Relaxed structures: F-43m GaP(110) on P-4m2 InGaP2(112) [zincblende (110)]

2 cells of GaP(110) on 1 of InGaP2(112), with [001] along [1-10]; the film is strained by +4.4% and +3.7% in the plane and −1.7% along its normal. The learned potential PET-MAD placed the film on the substrate, for up to three pairs of terminations. DFT then relaxed up to 6 Å on each side of the interface, with the rest of the substrate held and the rest of the film rigid, and the same atoms of each slab alone.

The interface (31 Ga, 11 In and 42 P atoms), relaxed in r2SCAN+rVV10:
84
Lattice="5.6352 0 0 0 8.0219 0 0 0 53.76" pbc="T T F"
P 4.179 1.657 7.191
P 3.953 5.893 7.347
In 5.257 3.819 7.855
Ga 5.234 7.747 7.92
In 2.818 1.778 9.368
Ga 2.808 5.791 9.444
P 1.402 7.706 9.411
P 1.413 3.874 9.588
P 4.22 5.732 11.391
P 4.183 1.892 11.541
Ga 5.616 3.798 11.512
In 5.619 7.838 11.516
P 1.409 3.742 13.406
Ga 2.818 1.822 13.491
In 2.818 5.833 13.491
P 1.409 7.925 13.576
P 4.226 1.762 15.412
In 0 3.854 15.497
Ga 0 7.865 15.497
P 4.226 5.945 15.581
P 1.409 7.805 17.417
In 2.818 1.875 17.502
Ga 2.818 5.886 17.502
P 1.409 3.966 17.587
P 4.226 5.826 19.422
Ga 0 3.906 19.507
In 0 7.917 19.507
P 4.226 1.987 19.592
P 1.409 3.846 21.428
Ga 2.818 1.927 21.512
In 2.818 5.938 21.512
P 1.409 0.007 21.597
P 4.223 1.857 23.424
In 5.633 3.949 23.517
Ga 5.63 7.961 23.507
P 4.226 6.042 23.608
P 1.402 7.891 25.417
In 2.818 1.963 25.521
Ga 2.811 5.979 25.523
P 1.409 4.064 25.602
Ga 0.011 4.026 27.527
P 4.159 5.902 27.49
In 0.011 7.957 27.521
P 4.284 2.075 27.572
P 1.453 3.999 29.43
Ga 2.864 2.024 29.461
Ga 2.851 5.963 29.458
P 1.576 8.001 29.502
P 4.32 1.992 31.332
Ga 0.047 3.99 31.336
P 4.328 5.993 31.316
Ga 0.065 8.005 31.334
Ga 2.871 1.986 33.214
P 1.504 3.992 33.206
Ga 2.877 5.996 33.203
P 1.502 8.002 33.217
P 4.318 1.985 35.092
Ga 0.056 3.99 35.092
P 4.318 5.996 35.092
Ga 0.056 8.001 35.092
Ga 2.874 1.985 36.982
P 1.501 3.99 36.981
Ga 2.874 5.996 36.982
P 1.501 8.001 36.981
P 4.318 1.985 38.871
Ga 0.056 3.99 38.871
P 4.318 5.996 38.871
Ga 0.056 8.001 38.871
Ga 2.874 1.985 40.761
P 1.501 3.99 40.76
Ga 2.874 5.996 40.761
P 1.501 8.001 40.76
Ga 0.045 3.991 42.63
Ga 0.045 8.002 42.63
P 4.297 1.986 42.656
P 4.297 5.997 42.656
P 1.51 3.989 44.539
P 1.51 8 44.539
Ga 2.872 1.984 44.594
Ga 2.872 5.995 44.594
Ga 5.312 3.987 45.999
Ga 5.312 7.998 45.999
P 4.196 1.98 46.568
P 4.196 5.991 46.568

The strained slab of F-43m GaP(110) alone (20 Ga and 20 P atoms), relaxed in r2SCAN+rVV10:
40
Lattice="5.6352 0 0 0 8.0219 0 0 0 30.72" pbc="T T F"
P 1.39 3.991 6.717
P 1.393 8.002 6.719
Ga 2.494 1.986 7.302
Ga 2.494 5.996 7.302
P 4.337 1.985 8.743
Ga 0.06 3.991 8.685
P 4.337 5.997 8.742
Ga 0.061 8.002 8.686
P 1.481 3.991 10.627
P 1.482 8.002 10.628
Ga 2.864 1.986 10.652
Ga 2.865 5.996 10.652
P 4.318 1.985 12.528
Ga 0.056 3.99 12.528
P 4.318 5.996 12.528
Ga 0.056 8.001 12.528
Ga 2.874 1.985 14.418
P 1.501 3.99 14.417
Ga 2.874 5.996 14.418
P 1.501 8.001 14.417
P 4.318 1.985 16.307
Ga 0.056 3.99 16.307
P 4.318 5.996 16.307
Ga 0.056 8.001 16.307
Ga 2.874 1.985 18.196
P 1.501 3.99 18.196
Ga 2.874 5.996 18.196
P 1.501 8.001 18.196
P 4.297 1.986 20.092
Ga 0.045 3.991 20.066
P 4.297 5.997 20.092
Ga 0.045 8.002 20.066
Ga 2.872 1.984 22.03
P 1.51 3.989 21.975
Ga 2.872 5.995 22.03
P 1.51 8 21.975
Ga 5.312 3.987 23.435
Ga 5.312 7.998 23.435
P 4.196 1.98 24.004
P 4.196 5.991 24.004
